Relaxed surfaces of Cu3SbS4 (P-43m)

Miller indices refer to the conventional cell with roughly a = 5.4 Å. A slab's termination, or an adsorbate's site, needn't be the most stable one. Unless it was free, the lattice is the bulk crystal's, which may come from another functional.

A (110) slab (9 Cu, 12 S and 3 Sb atoms), relaxed in RPBE with the first 12 atoms held:
24
Lattice="5.4974 0 0 0 7.7745 0 0 0 24.1101" pbc="T T F"
Sb 0.151 0 5.703
S 4.098 1.929 5.9
S 4.098 5.845 5.9
Cu 5.141 3.887 6.378
Cu 2.765 1.876 7.788
S 1.486 3.887 7.758
Cu 2.765 5.898 7.788
S 1.4 0 7.93
Cu 0 0 9.777
S 4.044 1.832 9.777
Sb 0 3.887 9.777
S 4.044 5.943 9.777
S 1.484 0 11.595
Cu 2.763 1.963 11.713
Cu 2.763 5.812 11.713
S 1.399 3.887 11.839
Sb 5.486 0 13.628
S 4.056 2.105 13.666
S 4.056 5.669 13.666
Cu 0.065 3.887 13.869
Cu 2.353 1.968 15.114
Cu 2.353 5.806 15.114
S 1.383 0 15.646
S 1.454 3.887 15.636

A (110) slab (9 Cu, 12 S and 3 Sb atoms), relaxed in RPBE with the first 12 atoms held:
24
Lattice="5.4974 0 0 0 7.7745 0 0 0 24.1101" pbc="T T F"
S 1.416 0 5.946
S 1.46 3.887 5.984
Cu 2.369 1.972 6.498
Cu 2.369 5.803 6.498
Cu 0.091 3.887 7.771
Sb 5.495 0 7.949
S 4.072 2.104 7.95
S 4.072 5.671 7.95
S 1.454 3.887 9.777
Cu 2.749 1.944 9.889
Cu 2.749 5.831 9.889
S 1.454 0 10.001
Cu 5.475 0 11.841
S 4.043 1.843 11.825
Sb 0.019 3.887 11.821
S 4.043 5.932 11.825
S 1.403 0 13.67
Cu 2.77 1.877 13.818
S 1.49 3.887 13.85
Cu 2.77 5.898 13.818
Cu 5.143 3.887 15.228
S 4.104 1.928 15.706
S 4.104 5.847 15.706
Sb 0.161 0 15.902

A (110) slab with H added as an adsorbate (18 Cu, 1 H, 24 S and 6 Sb atoms), relaxed in RPBE with the first 24 atoms held:
49
Lattice="5.4974 7.7745 0 -5.4974 7.7745 0 0 0 24.1101" pbc="T T F"
Sb -5.346 7.774 5.703
Sb 0.151 7.774 5.703
S -1.4 5.845 5.9
S 4.098 5.845 5.9
S -1.4 9.704 5.9
S 4.098 9.704 5.9
Cu -0.357 3.887 6.378
Cu -0.357 11.662 6.378
S 1.486 3.887 7.758
Cu -2.733 5.898 7.788
Cu 2.765 5.898 7.788
Cu -2.733 9.651 7.788
Cu 2.765 9.651 7.788
S 1.486 11.662 7.758
S -4.098 7.774 7.93
S 1.4 7.774 7.93
Cu 0 0 9.777
Sb 0 3.887 9.777
S -1.454 5.943 9.777
S 4.044 5.943 9.777
Cu 0 7.774 9.777
S -1.454 9.606 9.777
S 4.044 9.606 9.777
Sb 0 11.662 9.777
S -4.021 7.766 11.607
S 1.476 7.783 11.607
Cu -2.73 5.81 11.711
Cu 2.759 5.848 11.724
Cu -2.739 9.701 11.724
Cu 2.768 9.739 11.711
S 1.452 3.887 11.811
S 1.415 11.662 11.825
S -1.367 9.874 13.627
S -1.367 13.45 13.627
Sb -0.001 0.017 13.653
S -1.469 2.108 13.683
Cu -0.003 3.887 13.67
S -1.469 5.666 13.683
Sb -0.001 7.757 13.653
Cu 0.128 11.662 13.895
Cu -3.155 5.823 15.145
Cu 2.45 5.928 15.078
Cu -3.047 9.621 15.078
Cu 2.342 9.726 15.145
S 1.535 3.887 15.493
S -4.144 7.775 15.71
S 1.353 7.774 15.71
S 1.488 11.662 15.674
H 0.685 3.887 16.55

A (110) slab with H added as an adsorbate (18 Cu, 1 H, 24 S and 6 Sb atoms), relaxed in RPBE with the first 24 atoms held:
49
Lattice="5.4974 7.7745 0 -5.4974 7.7745 0 0 0 24.1101" pbc="T T F"
Sb -5.346 7.774 5.703
Sb 0.151 7.774 5.703
S -1.4 5.845 5.9
S 4.098 5.845 5.9
S -1.4 9.704 5.9
S 4.098 9.704 5.9
Cu -0.357 3.887 6.378
Cu -0.357 11.662 6.378
S 1.486 3.887 7.758
Cu -2.733 5.898 7.788
Cu 2.765 5.898 7.788
Cu -2.733 9.651 7.788
Cu 2.765 9.651 7.788
S 1.486 11.662 7.758
S -4.098 7.774 7.93
S 1.4 7.774 7.93
Cu 0 0 9.777
Sb 0 3.887 9.777
S -1.454 5.943 9.777
S 4.044 5.943 9.777
Cu 0 7.774 9.777
S -1.454 9.606 9.777
S 4.044 9.606 9.777
Sb 0 11.662 9.777
S -4.006 7.77 11.581
S 1.492 7.779 11.581
Cu -2.723 5.821 11.712
Cu 2.775 9.728 11.712
S 1.469 3.887 11.837
Cu 2.803 5.865 11.771
Cu -2.695 9.684 11.771
S 1.4 11.662 11.826
Cu -0.357 3.887 13.177
Sb -0.001 0.011 13.62
Sb -0.001 7.764 13.62
S -1.519 5.706 13.74
S 3.978 9.843 13.74
S -1.41 9.856 13.708
S -1.41 13.467 13.709
Cu 0.099 11.662 13.84
Cu -3.233 5.847 15.197
Cu 2.265 9.702 15.198
Cu 2.535 5.764 15.409
Cu -2.963 9.785 15.407
S 1.373 7.685 15.653
S -4.125 7.864 15.653
S 1.444 11.662 15.659
S 2.452 3.887 16.654
H -1.716 11.662 16.942
